Relaxed surfaces of Ta14Hf4Re16Bi4Li (Cm)

Miller indices refer to the conventional cell with roughly a = 6.4 Å, b = 6.4 Å, c = 34.8 Å, beta = 92.6°. A slab's termination, or an adsorbate's site, needn't be the most stable one. Unless it was free, the lattice is the bulk crystal's, which may come from another functional.

A (001) slab (8 Bi, 8 Hf, 2 Li, 32 Re and 28 Ta atoms), relaxed in r2SCAN with the first 68 atoms held:
78
Lattice="6.4025 0 0 0 6.4021 0 0 0 49.9149" pbc="T T F"
Hf 0 0 12.019
Hf 3.201 0 12.009
Hf 0 3.201 12.009
Hf 3.201 3.201 12.019
Re 1.601 1.601 13.669
Re 4.802 1.601 13.669
Re 1.601 4.802 13.669
Re 4.802 4.802 13.669
Ta 0 0 15.228
Ta 3.201 0 15.227
Ta 0 3.201 15.227
Ta 3.201 3.201 15.228
Re 1.601 1.601 16.842
Re 4.802 1.601 16.842
Re 1.601 4.802 16.842
Re 4.802 4.802 16.842
Ta 0 0 18.406
Ta 3.201 0 18.406
Ta 0 3.201 18.406
Ta 3.201 3.201 18.406
Re 1.601 1.601 20.008
Re 4.802 1.601 20.008
Re 1.601 4.802 20.008
Re 4.802 4.802 20.008
Ta 0 0 21.589
Ta 3.201 0 21.589
Ta 0 3.201 21.589
Ta 3.201 3.201 21.589
Re 1.601 1.601 23.185
Re 4.802 1.601 23.185
Re 1.601 4.802 23.185
Re 4.802 4.802 23.185
Ta 0 0 24.773
Ta 3.201 0 24.773
Ta 0 3.201 24.773
Ta 3.201 3.201 24.773
Re 1.601 1.601 26.36
Re 4.802 1.601 26.36
Re 1.601 4.802 26.36
Re 4.802 4.802 26.36
Ta 0 0 27.957
Ta 3.201 0 27.957
Ta 0 3.201 27.957
Ta 3.201 3.201 27.957
Re 1.601 1.601 29.537
Re 4.802 1.601 29.537
Re 1.601 4.802 29.537
Re 4.802 4.802 29.537
Ta 0 0 31.139
Ta 3.201 0 31.139
Ta 0 3.201 31.139
Ta 3.201 3.201 31.139
Re 1.601 1.601 32.703
Re 4.802 1.601 32.703
Re 1.601 4.802 32.703
Re 4.802 4.802 32.703
Ta 0 0 34.318
Ta 3.201 0 34.318
Ta 0 3.201 34.318
Ta 3.201 3.201 34.318
Re 1.6 1.601 35.875
Re 4.802 1.601 35.875
Re 1.601 4.802 35.875
Re 4.802 4.802 35.875
Hf 0 -0.001 37.531
Hf 3.201 0.002 37.531
Hf 0 3.203 37.531
Hf 3.201 3.201 37.531
Li 0 0 7.895
Bi 1.605 1.604 9.682
Bi 4.798 1.604 9.682
Bi 1.605 4.797 9.683
Bi 4.798 4.797 9.683
Bi 1.596 1.598 39.862
Bi 4.806 1.598 39.862
Bi 1.597 4.807 39.863
Bi 4.806 4.807 39.863
Li 3.201 3.202 41.649

A (11-1) slab (12 Bi, 12 Hf, 3 Li, 48 Re and 42 Ta atoms), relaxed in r2SCAN with the first 51 atoms held:
117
Lattice="4.5271 0 0 -1.1247 35.0803 0 0 0 29.1965" pbc="T T F"
Ta 1.139 28.966 11.837
Bi 2.262 15.466 12.006
Re 3.402 27.409 11.988
Ta 1.139 25.802 12.145
Hf 0 13.14 12.235
Re 3.402 24.251 12.296
Re 2.263 11.491 12.395
Ta 0 9.942 12.546
Hf 1.139 22.599 12.457
Re 2.263 8.335 12.703
Bi 3.402 20.262 12.685
Ta 0 6.778 12.854
Re 2.263 5.184 13.01
Ta 0 3.611 13.163
Re 2.263 2.021 13.318
Ta 0 0.442 13.472
Re 1.139 33.942 13.626
Ta 3.402 32.353 13.781
Re 1.138 30.779 13.934
Ta 3.402 29.186 14.089
Re 1.138 27.629 14.241
Bi -0.003 15.685 14.26
Ta 3.402 26.022 14.398
Hf 2.262 13.359 14.486
Re 1.139 24.471 14.549
Re -0.001 11.711 14.648
Hf 3.402 22.828 14.709
Ta 2.263 10.162 14.799
Bi 1.139 20.481 14.938
Re -0.001 8.554 14.956
Ta 2.263 6.998 15.107
Li 3.404 18.331 15.149
Re -0.001 5.404 15.263
Ta 2.263 3.83 15.416
Re -0.001 2.241 15.571
Ta 2.263 0.661 15.725
Re 3.402 34.162 15.879
Ta 1.138 32.573 16.034
Re 3.402 30.999 16.187
Ta 1.138 29.405 16.342
Bi 2.262 15.905 16.512
Re 3.402 27.848 16.494
Hf 0 13.579 16.741
Ta 1.138 26.241 16.651
Re 3.402 24.69 16.802
Re 2.263 11.931 16.901
Hf 1.138 23.039 16.963
Ta 0 10.381 17.052
Re 2.263 8.774 17.208
Bi 3.402 20.701 17.191
Ta -0.001 7.217 17.36
Bi 2.261 11.67 5.334
Hf -0.001 12.307 7.52
Re 2.263 10.829 7.825
Bi 1.131 22.546 7.901
Ta -0.001 9.318 8.118
Ta 0 6.236 8.412
Re 2.263 7.818 8.362
Re 2.263 4.7 8.645
Ta 0 3.123 8.712
Re 2.263 1.565 8.949
Ta 3.402 35.065 9.02
Bi -0.001 14.772 9.285
Ta 3.402 31.917 9.329
Re 1.138 33.497 9.258
Ta 3.402 28.776 9.635
Re 1.139 30.345 9.567
Hf 2.263 12.808 9.847
Re 1.139 27.191 9.882
Re 1.139 24.045 10.039
Ta 3.402 25.641 9.963
Re 0 11.204 10.091
Hf 3.403 22.492 10.237
Ta 2.263 9.646 10.324
Re 0 8.07 10.483
Ta 2.263 6.5 10.613
Re 0 4.933 10.78
Ta 2.263 3.356 10.912
Re 0 1.784 11.085
Ta 2.263 0.204 11.219
Re 3.402 33.712 11.392
Ta 1.139 32.127 11.525
Re 3.402 30.557 11.699
Li -0.006 17.629 11.804
Re 2.263 5.625 17.498
Ta 0 4.056 17.672
Re 2.263 2.472 17.804
Ta -0.001 0.899 17.978
Re 1.138 34.402 18.112
Ta 3.402 32.831 18.284
Re 1.138 31.255 18.415
Ta 3.402 29.69 18.581
Re 1.138 28.118 18.713
Ta 3.402 26.545 18.874
Hf 2.264 13.642 18.967
Re 0 12.112 19.109
Re 1.139 24.985 19.129
Ta 2.263 10.551 19.234
Re -0.001 8.987 19.326
Li 2.268 16.631 19.426
Hf 3.403 23.41 19.369
Re 0 5.834 19.632
Ta 2.263 7.414 19.557
Re 0 2.687 19.935
Ta 2.263 4.269 19.868
Bi 1.139 21.556 19.929
Ta 2.263 1.122 20.177
Bi 0 14.889 20.205
Re 3.402 34.619 20.248
Ta 1.138 33.067 20.485
Re 3.402 31.492 20.552
Re 3.402 28.383 20.834
Ta 1.138 29.96 20.782
Ta 1.139 26.892 21.082
Re 3.403 25.395 21.39
Hf 1.14 23.946 21.766
Bi 3.402 24.573 23.902

A (11-1) slab (12 Bi, 12 Hf, 3 Li, 48 Re and 42 Ta atoms), relaxed in r2SCAN with the first 50 atoms held:
117
Lattice="4.5271 0 0 -1.1247 35.0803 0 0 0 28.9668" pbc="T T F"
Ta 3.402 29.186 11.835
Bi -0.003 15.685 12.006
Re 1.138 27.629 11.987
Ta 3.402 26.022 12.144
Hf 2.262 13.359 12.232
Re 1.139 24.471 12.295
Re -0.001 11.711 12.394
Ta 2.263 10.162 12.545
Hf 3.402 22.828 12.455
Re -0.001 8.554 12.702
Bi 1.139 20.481 12.684
Ta 2.263 6.998 12.853
Li 3.404 18.331 12.895
Re -0.001 5.404 13.009
Ta 2.263 3.83 13.162
Re -0.001 2.241 13.317
Ta 2.263 0.661 13.471
Re 3.402 34.162 13.625
Ta 1.138 32.573 13.78
Re 3.402 30.999 13.933
Ta 1.138 29.405 14.088
Re 3.402 27.848 14.24
Bi 2.262 15.905 14.258
Ta 1.138 26.241 14.397
Hf 0 13.579 14.487
Re 3.402 24.69 14.548
Re 2.263 11.931 14.647
Hf 1.138 23.039 14.709
Ta 0 10.381 14.798
Bi 3.402 20.701 14.937
Re 2.263 8.774 14.954
Ta -0.001 7.217 15.106
Re 2.263 5.623 15.262
Ta -0.001 4.05 15.415
Re 2.263 2.461 15.57
Ta -0.001 0.881 15.724
Re 1.138 34.381 15.878
Ta 3.402 32.792 16.033
Re 1.138 31.218 16.186
Ta 3.402 29.625 16.341
Bi -0.003 16.124 16.512
Re 1.138 28.068 16.493
Ta 3.402 26.461 16.65
Hf 2.262 13.798 16.738
Re 1.138 24.91 16.801
Re -0.001 12.15 16.9
Hf 3.402 23.268 16.961
Ta 2.263 10.601 17.051
Re -0.001 8.993 17.207
Bi 1.138 20.92 17.19
Bi 0.005 11.935 5.375
Hf 2.258 12.594 7.613
Re -0.005 11.084 7.845
Bi 1.14 20.652 7.96
Ta 2.261 9.558 8.119
Ta 2.262 6.465 8.41
Re -0.002 8.05 8.362
Re -0.001 4.924 8.641
Ta 2.263 3.347 8.708
Re -0.001 1.794 8.947
Ta 2.263 0.21 9.019
Li 1.264 17.953 9.211
Bi 2.283 15.138 9.274
Ta 1.138 32.136 9.327
Re 3.402 33.725 9.262
Ta 1.138 28.998 9.634
Re 3.402 30.572 9.566
Re 3.402 27.45 9.839
Hf -0.006 13.067 9.88
Ta 1.138 25.89 9.939
Re 2.261 11.409 10.106
Bi 3.405 20.342 10.077
Hf 1.14 22.819 10.077
Re 3.403 24.416 10.125
Ta -0.002 9.868 10.324
Re 2.262 8.286 10.479
Ta -0.001 6.724 10.61
Re 2.263 5.152 10.778
Ta -0.001 3.58 10.91
Re 2.263 2.006 11.084
Ta -0.001 0.429 11.217
Re 1.138 33.936 11.391
Ta 3.402 32.352 11.524
Re 1.138 30.783 11.699
Li 2.248 18.131 16.505
Ta 2.263 7.433 17.367
Re -0.001 5.845 17.498
Ta 2.263 4.277 17.671
Re -0.001 2.692 17.802
Ta 2.263 1.123 17.976
Re 3.402 34.625 18.111
Ta 1.138 33.054 18.281
Re 3.402 31.482 18.412
Ta 1.138 29.91 18.576
Re 3.401 28.345 18.717
Ta 1.137 26.761 18.892
Hf -0.001 13.905 18.965
Re 3.4 25.198 19.118
Ta -0.001 10.761 19.235
Re 2.262 12.354 19.159
Re 2.263 9.21 19.313
Hf 1.136 23.647 19.39
Re 2.263 6.058 19.633
Ta -0.001 7.627 19.565
Re 2.263 2.91 19.937
Ta -0.001 4.488 19.87
Bi 3.396 21.878 19.915
Ta -0.001 1.345 20.176
Re 1.138 34.847 20.243
Re 1.138 31.716 20.549
Ta 3.402 33.288 20.486
Ta 3.401 30.186 20.782
Re 1.138 28.647 20.876
Ta 3.401 27.135 21.096
Bi 2.265 13.84 21.305
Re 1.137 25.648 21.253
Hf 3.399 24.269 21.782

A (11-1) slab (20 Bi, 20 Hf, 5 Li, 80 Re and 70 Ta atoms), relaxed in r2SCAN with the first 50 atoms held:
195
Lattice="4.5271 0 0 -1.1247 35.0803 0 0 0 37.9783" pbc="T T F"
Ta 3.402 29.625 16.341
Bi -0.003 16.124 16.512
Re 1.138 28.068 16.493
Ta 3.402 26.461 16.65
Hf 2.262 13.798 16.738
Re 1.138 24.91 16.801
Re -0.001 12.15 16.9
Hf 3.402 23.268 16.961
Ta 2.263 10.601 17.051
Re -0.001 8.993 17.207
Bi 1.138 20.92 17.19
Ta 2.263 7.437 17.359
Li 3.404 18.77 17.401
Re -0.001 5.843 17.514
Ta 2.263 4.269 17.668
Re -0.001 2.68 17.823
Ta 2.263 1.1 17.977
Re 3.402 34.601 18.131
Ta 1.138 33.012 18.285
Re 3.402 31.438 18.439
Ta 1.138 29.844 18.594
Re 3.402 28.287 18.746
Bi 2.262 16.344 18.763
Ta 1.138 26.68 18.902
Hf -0.001 14.018 18.992
Re 3.402 25.129 19.054
Re 2.263 12.37 19.152
Hf 1.138 23.478 19.215
Ta -0.001 10.82 19.304
Bi 3.402 21.14 19.443
Re 2.263 9.213 19.46
Ta -0.001 7.657 19.612
Re 2.263 6.062 19.767
Ta -0.001 4.489 19.921
Re 2.263 2.9 20.076
Ta -0.001 1.32 20.229
Re 1.138 34.82 20.383
Ta 3.401 33.231 20.538
Re 1.138 31.658 20.692
Ta 3.401 30.064 20.847
Bi -0.003 16.563 21.017
Re 1.138 28.507 20.999
Hf 2.261 14.237 21.244
Ta 3.401 26.9 21.155
Re 1.138 25.349 21.307
Re -0.001 12.589 21.406
Hf 3.402 23.707 21.467
Ta 2.262 11.04 21.556
Re -0.001 9.432 21.713
Bi 1.138 21.359 21.695
Bi -0.004 11.783 5.309
Hf 2.251 12.515 7.55
Bi 1.167 20.845 7.666
Re -0.01 11.004 7.798
Ta 2.256 9.495 8.121
Re -0.006 8.001 8.385
Ta 2.259 6.432 8.453
Re -0.003 4.902 8.679
Ta 2.261 3.338 8.757
Li 1.513 18.099 8.877
Re -0.002 1.794 8.983
Ta 2.262 0.222 9.06
Bi 2.262 15.145 9.055
Re 3.401 33.745 9.291
Ta 1.139 32.171 9.361
Re 3.403 30.617 9.586
Ta 1.14 29.064 9.661
Hf -0.013 13.014 9.763
Bi 3.434 20.486 9.761
Hf 1.15 22.947 9.877
Ta 1.142 25.987 9.928
Re 3.403 27.528 9.852
Re 3.409 24.519 10.036
Re 2.255 11.368 10.06
Ta -0.006 9.835 10.326
Re 2.259 8.261 10.505
Ta -0.004 6.704 10.655
Re 2.261 5.138 10.822
Ta -0.002 3.572 10.959
Re 2.262 2.004 11.124
Ta -0.001 0.435 11.261
Re 1.138 33.95 11.425
Bi -0.01 15.603 11.644
Ta 3.402 32.377 11.563
Re 1.139 30.815 11.728
Ta 3.403 29.234 11.866
Re 1.14 27.681 12.017
Hf 2.251 13.359 12.095
Ta 3.405 26.075 12.142
Hf 3.411 22.865 12.218
Re 1.143 24.527 12.237
Re -0.006 11.719 12.326
Bi 1.161 20.7 12.325
Li 3.489 18.483 12.414
Ta 2.259 10.163 12.56
Re -0.004 8.549 12.727
Ta 2.261 6.981 12.904
Re -0.002 5.391 13.059
Ta 2.262 3.814 13.214
Re -0.002 2.234 13.363
Ta 2.262 0.658 13.516
Re 3.402 34.162 13.666
Ta 1.138 32.583 13.822
Bi 2.267 15.915 14.041
Re 3.402 31.008 13.967
Ta 1.139 29.418 14.12
Re 3.403 27.847 14.256
Hf -0.005 13.598 14.435
Ta 1.14 26.238 14.411
Re 3.404 24.67 14.512
Re 2.261 11.956 14.612
Hf 1.141 23.048 14.666
Ta -0.003 10.403 14.795
Bi 3.408 20.758 14.792
Re 2.261 8.785 14.96
Ta -0.002 7.221 15.13
Re 2.262 5.623 15.285
Ta -0.001 4.047 15.442
Re 2.262 2.459 15.592
Ta -0.001 0.88 15.749
Re 1.138 34.381 15.898
Ta 3.402 32.794 16.056
Re 1.138 31.219 16.201
Ta 2.262 7.87 21.842
Re -0.001 6.277 21.998
Ta 2.262 4.702 22.147
Li 3.341 19.174 22.1
Re -0.001 3.117 22.305
Ta 2.263 1.539 22.455
Re 3.401 35.04 22.613
Ta 1.138 33.452 22.762
Re 3.402 31.876 22.922
Ta 1.138 30.279 23.079
Re 3.402 28.714 23.249
Ta 1.139 27.103 23.409
Bi 2.26 16.673 23.484
Hf 0.002 14.467 23.587
Re 3.402 25.551 23.596
Re 2.262 12.822 23.701
Hf 1.139 23.892 23.747
Ta -0.001 11.257 23.789
Re 2.262 9.642 23.943
Ta -0.001 8.072 24.074
Re 2.262 6.486 24.227
Bi 3.398 21.583 24.173
Ta -0.001 4.912 24.378
Re 2.262 3.334 24.534
Ta -0.001 1.76 24.686
Re 2.263 0.186 24.84
Ta 3.402 33.687 24.989
Re 1.138 32.111 25.147
Ta 3.402 30.522 25.303
Re 1.139 28.953 25.485
Ta 3.403 27.345 25.66
Li 2.217 18.773 25.77
Re 1.141 25.792 25.879
Ta 2.261 11.382 26.04
Re -0.003 12.943 25.994
Hf 2.259 14.616 25.957
Hf 3.409 24.183 26.067
Re -0.002 9.804 26.173
Ta 2.262 8.247 26.332
Bi -0.02 16.821 26.264
Re -0.001 6.678 26.471
Bi 1.152 21.948 26.53
Ta 2.262 5.118 26.637
Re -0.001 3.548 26.775
Ta 2.263 1.986 26.941
Re -0.001 0.419 27.079
Ta 1.138 33.935 27.241
Re 3.402 32.372 27.38
Ta 1.139 30.806 27.546
Re 3.403 29.248 27.708
Ta 1.14 27.671 27.909
Hf -0.004 14.546 28.249
Re 3.404 26.114 28.177
Re 2.262 9.964 28.303
Ta -0.002 11.479 28.266
Re 2.26 13.023 28.284
Ta -0.002 8.41 28.542
Hf 1.14 24.58 28.51
Re 2.262 6.867 28.619
Ta -0.001 5.317 28.844
Re 2.262 3.758 28.917
Ta -0.001 2.206 29.144
Bi 3.402 22.768 29.089
Re 2.263 0.638 29.217
Ta 3.402 34.171 29.449
Re 1.138 32.609 29.524
Ta 3.402 31.097 29.753
Re 1.139 29.571 29.873
Ta 3.403 28.07 30.108
Re 1.14 26.598 30.308
Bi 2.258 14.26 30.581
Hf 3.403 25.227 30.86

A (110) slab (12 Bi, 12 Hf, 3 Li, 48 Re and 42 Ta atoms), relaxed in r2SCAN with the first 45 atoms held:
117
Lattice="4.5271 0 0 -1.1244 34.933 0 0 0 28.4988" pbc="T T F"
Bi 3.403 19.759 11.949
Hf 1.139 22.106 12.025
Re 3.403 23.765 12.078
Ta 1.139 25.322 12.128
Re 3.402 26.936 12.18
Ta 1.139 28.499 12.231
Re 3.402 30.1 12.282
Ta 1.139 31.68 12.333
Re 3.403 33.276 12.384
Ta 1.139 34.863 12.436
Re 0 1.516 12.487
Ta 2.263 3.112 12.538
Re 0 4.692 12.589
Ta 2.263 6.293 12.64
Re 0 7.856 12.691
Ta 2.263 9.47 12.743
Re -0.001 11.026 12.793
Hf 2.262 12.681 12.845
Bi -0.002 15.017 12.921
Li 3.404 17.526 14.144
Bi 1.139 19.686 14.211
Hf 3.403 22.043 14.288
Re 1.139 23.692 14.341
Ta 3.402 25.25 14.391
Re 1.139 26.863 14.443
Ta 3.402 28.427 14.493
Re 1.139 30.027 14.544
Ta 3.402 31.608 14.595
Re 1.139 33.203 14.647
Re 2.263 1.443 14.749
Ta 3.402 34.79 14.698
Ta 0 3.039 14.8
Re 2.263 4.619 14.851
Ta 0 6.22 14.903
Re 2.263 7.783 14.953
Ta 0 9.397 15.005
Re 2.263 10.953 15.055
Hf 0 12.608 15.109
Bi 2.262 14.944 15.182
Bi 3.402 19.613 16.474
Hf 1.139 21.96 16.55
Re 3.402 23.619 16.603
Ta 1.139 25.177 16.653
Re 3.402 26.79 16.705
Ta 1.139 28.354 16.755
Bi 0.003 12.225 5.898
Hf 1.14 22.712 7.277
Re 3.403 24.165 7.614
Ta 1.139 25.668 7.658
Re 3.403 27.198 7.772
Ta 1.139 28.744 7.761
Re 3.403 30.289 7.895
Ta 1.139 31.863 7.857
Ta 2.263 0.079 7.96
Re 3.403 33.434 7.997
Re 0 1.651 8.096
Ta 2.263 3.222 8.06
Re -0.001 4.793 8.197
Ta 2.262 6.351 8.166
Re -0.005 11.014 8.212
Hf 2.256 12.549 8.209
Re -0.002 7.93 8.321
Ta 2.261 9.46 8.28
Bi 1.138 20.295 9.121
Hf 3.403 22.274 9.594
Re 1.139 23.891 9.782
Ta 3.403 25.457 9.874
Re 1.139 27.057 9.94
Ta 3.403 28.623 9.981
Re 1.139 30.206 10.043
Ta 3.403 31.78 10.072
Re 1.139 33.36 10.14
Ta 0 0.007 10.172
Re 2.263 1.583 10.244
Bi 2.272 14.875 10.202
Ta 0 3.165 10.273
Re 2.263 4.739 10.345
Ta -0.001 6.318 10.379
Re 2.262 7.881 10.452
Ta -0.002 9.469 10.503
Re 2.26 11.022 10.492
Hf -0.006 12.698 10.495
Li 1.317 17.688 10.71
Re 3.402 29.957 16.788
Ta 1.139 31.535 16.86
Re 3.402 33.123 16.891
Re -0.001 1.354 16.993
Ta 1.139 34.705 16.962
Ta 2.263 2.936 17.064
Re -0.001 4.513 17.093
Ta 2.263 6.092 17.161
Re -0.001 7.657 17.189
Ta 2.261 9.246 17.241
Re -0.003 10.795 17.354
Hf 2.255 12.465 17.474
Bi 0 14.618 17.919
Li 3.567 17.456 18.825
Re 1.141 23.713 18.774
Hf 3.408 22.122 18.919
Ta 3.403 25.192 18.862
Re 1.138 26.754 18.862
Re 1.139 29.884 18.93
Bi 1.166 19.664 19.041
Ta 3.402 28.31 18.965
Re 1.139 33.051 19.029
Re 2.263 1.28 19.138
Ta 3.402 31.46 19.067
Re 2.263 4.424 19.241
Ta 3.402 34.628 19.169
Ta -0.001 2.847 19.276
Re 2.261 7.564 19.318
Ta -0.001 5.978 19.372
Ta -0.003 9.087 19.459
Re 2.258 10.631 19.63
Hf -0.006 12.158 19.745
Bi 3.422 20.039 21.11
Bi 2.265 11.687 22.022

A (110) slab (20 Bi, 20 Hf, 5 Li, 80 Re and 70 Ta atoms), relaxed in r2SCAN with the first 45 atoms held:
195
Lattice="4.5271 0 0 -1.1244 34.933 0 0 0 37.5483" pbc="T T F"
Bi 3.402 19.613 16.474
Hf 1.139 21.96 16.55
Re 3.402 23.619 16.603
Ta 1.139 25.177 16.653
Re 3.402 26.79 16.705
Ta 1.139 28.354 16.755
Re 3.402 29.954 16.807
Ta 1.139 31.535 16.858
Re 3.402 33.13 16.909
Re -0.001 1.37 17.011
Ta 1.139 34.717 16.96
Ta 2.263 2.966 17.063
Re -0.001 4.546 17.114
Ta 2.263 6.147 17.165
Re -0.001 7.71 17.216
Ta 2.263 9.325 17.267
Re -0.001 10.88 17.318
Hf 2.262 12.536 17.37
Bi -0.003 14.871 17.445
Li 3.404 17.38 18.669
Bi 1.139 19.54 18.736
Hf 3.402 21.897 18.812
Re 1.139 23.546 18.865
Ta 3.402 25.104 18.915
Re 1.138 26.717 18.967
Ta 3.402 28.281 19.018
Re 1.138 29.881 19.069
Ta 3.402 31.462 19.12
Re 1.139 33.058 19.172
Ta 3.402 34.644 19.223
Re 2.263 1.298 19.274
Ta -0.001 2.894 19.325
Re 2.263 4.473 19.376
Ta -0.001 6.075 19.428
Re 2.263 7.637 19.478
Ta 0 9.252 19.53
Re 2.263 10.808 19.58
Hf 0 12.463 19.634
Bi 2.262 14.799 19.707
Bi 3.402 19.467 20.999
Hf 1.138 21.815 21.074
Re 3.402 23.473 21.128
Ta 1.138 25.031 21.178
Re 3.402 26.645 21.23
Ta 1.138 28.208 21.28
Bi 0.005 12.005 5.766
Hf 1.138 22.738 7.345
Re 3.402 24.234 7.584
Ta 1.138 25.721 7.668
Re 3.402 27.244 7.782
Ta 1.138 28.778 7.798
Re 3.402 30.309 7.929
Ta 1.138 31.875 7.905
Ta 2.262 0.075 8.006
Re 3.402 33.436 8.035
Re -0.001 1.64 8.133
Ta 2.262 3.198 8.105
Re -0.006 10.91 8.135
Hf 2.256 12.437 8.075
Re -0.002 4.756 8.229
Ta 2.261 6.299 8.202
Re -0.004 7.862 8.335
Ta 2.259 9.374 8.265
Bi 1.138 20.129 8.958
Hf 3.402 22.295 9.52
Re 1.138 23.957 9.759
Bi 2.281 14.833 9.914
Ta 3.402 25.495 9.88
Re 1.139 27.096 9.962
Ta 3.402 28.647 10.022
Re 1.138 30.227 10.083
Ta 3.402 31.792 10.122
Ta 4.526 0.002 10.219
Re 1.138 33.365 10.182
Re 2.262 1.572 10.284
Ta -0.001 3.146 10.322
Hf -0.006 12.644 10.34
Re 2.262 4.714 10.386
Ta -0.002 6.286 10.422
Re 2.259 10.984 10.429
Re 2.261 7.848 10.473
Ta -0.003 9.429 10.498
Li 1.264 17.564 10.479
Bi 3.415 19.833 11.501
Hf 1.14 22.114 11.9
Re 3.403 23.757 12.021
Ta 1.139 25.33 12.151
Re 3.402 26.948 12.208
Ta 1.139 28.519 12.28
Re 3.402 30.116 12.33
Ta 1.138 31.695 12.385
Re 3.402 33.281 12.432
Re -0.001 1.509 12.534
Bi -0.004 14.945 12.544
Ta 1.138 34.861 12.484
Ta 2.262 3.094 12.589
Re -0.001 4.676 12.638
Ta 2.262 6.27 12.688
Re -0.002 7.845 12.714
Re -0.003 11.035 12.725
Hf 2.257 12.683 12.709
Ta 2.261 9.466 12.756
Li 3.5 17.557 13.904
Bi 1.155 19.708 13.987
Hf 3.404 22.015 14.245
Re 1.139 23.673 14.312
Ta 3.402 25.23 14.394
Re 1.139 26.853 14.45
Ta 3.402 28.424 14.515
Re 1.139 30.027 14.567
Ta 3.402 31.61 14.624
Re 1.139 33.203 14.669
Ta 3.402 34.789 14.726
Re 2.263 1.441 14.772
Ta -0.001 3.035 14.828
Re 2.263 4.617 14.875
Ta -0.001 6.22 14.927
Re 2.262 7.792 14.96
Ta -0.001 9.416 15.006
Re 2.262 10.977 15.023
Bi 2.259 14.951 14.988
Hf -0.002 12.628 15.063
Re 3.402 29.811 21.313
Ta 1.138 31.392 21.357
Re 3.402 32.985 21.413
Re 0 1.223 21.514
Ta 1.139 34.57 21.46
Ta 2.264 2.816 21.561
Re 0 4.4 21.615
Ta 2.264 6.003 21.666
Re 0.001 7.574 21.733
Ta 2.265 9.2 21.791
Re 0.001 10.76 21.872
Hf 2.264 12.416 21.94
Bi -0.003 14.752 22.164
Hf 3.397 21.714 23.449
Re 1.136 23.391 23.426
Ta 3.401 24.954 23.42
Bi 1.117 19.458 23.468
Re 1.137 26.575 23.473
Ta 3.401 28.152 23.505
Li 3.311 17.39 23.589
Re 1.138 29.75 23.554
Ta 3.402 31.329 23.601
Re 1.139 32.915 23.653
Ta 3.403 34.497 23.702
Re 2.264 1.145 23.754
Ta 0.001 2.731 23.799
Re 2.265 4.314 23.851
Ta 0.002 5.91 23.903
Re 2.266 7.484 23.977
Ta 0.004 9.106 24.036
Re 2.268 10.671 24.164
Hf 0.008 12.323 24.278
Bi 2.274 14.587 24.59
Hf 1.132 21.692 25.732
Re 3.398 23.399 25.712
Ta 1.136 24.959 25.682
Re 3.4 26.573 25.681
Ta 1.137 28.12 25.77
Re 3.401 29.707 25.805
Ta 1.138 31.269 25.87
Re 3.402 32.851 25.903
Re 0.001 1.062 26.003
Ta 1.139 34.421 25.967
Ta 2.265 2.637 26.066
Re 0.002 4.209 26.101
Ta 2.266 5.782 26.166
Re 0.004 7.347 26.213
Bi 3.376 19.339 26.184
Ta 2.27 8.927 26.286
Li 1.035 17.193 26.313
Re 0.009 10.477 26.448
Hf 2.278 12.132 26.627
Bi 0.015 14.318 27.177
Hf 3.396 21.779 27.842
Ta 3.399 25.008 27.844
Re 1.136 26.51 27.859
Re 1.134 23.391 28.028
Ta 3.401 28.085 27.971
Re 1.138 29.648 27.954
Ta 3.402 31.212 28.079
Re 1.139 32.781 28.052
Re 2.264 0.989 28.154
Ta 3.403 34.35 28.179
Ta 0.001 2.547 28.277
Re 2.266 4.114 28.254
Re 2.269 7.228 28.348
Ta 0.004 5.659 28.379
Ta 0.007 8.738 28.51
Re 2.275 10.264 28.728
Hf 0.015 11.794 28.869
Bi 1.138 21.568 30.202
Bi 3.402 23.775 30.454
Bi 2.268 11.229 31.153
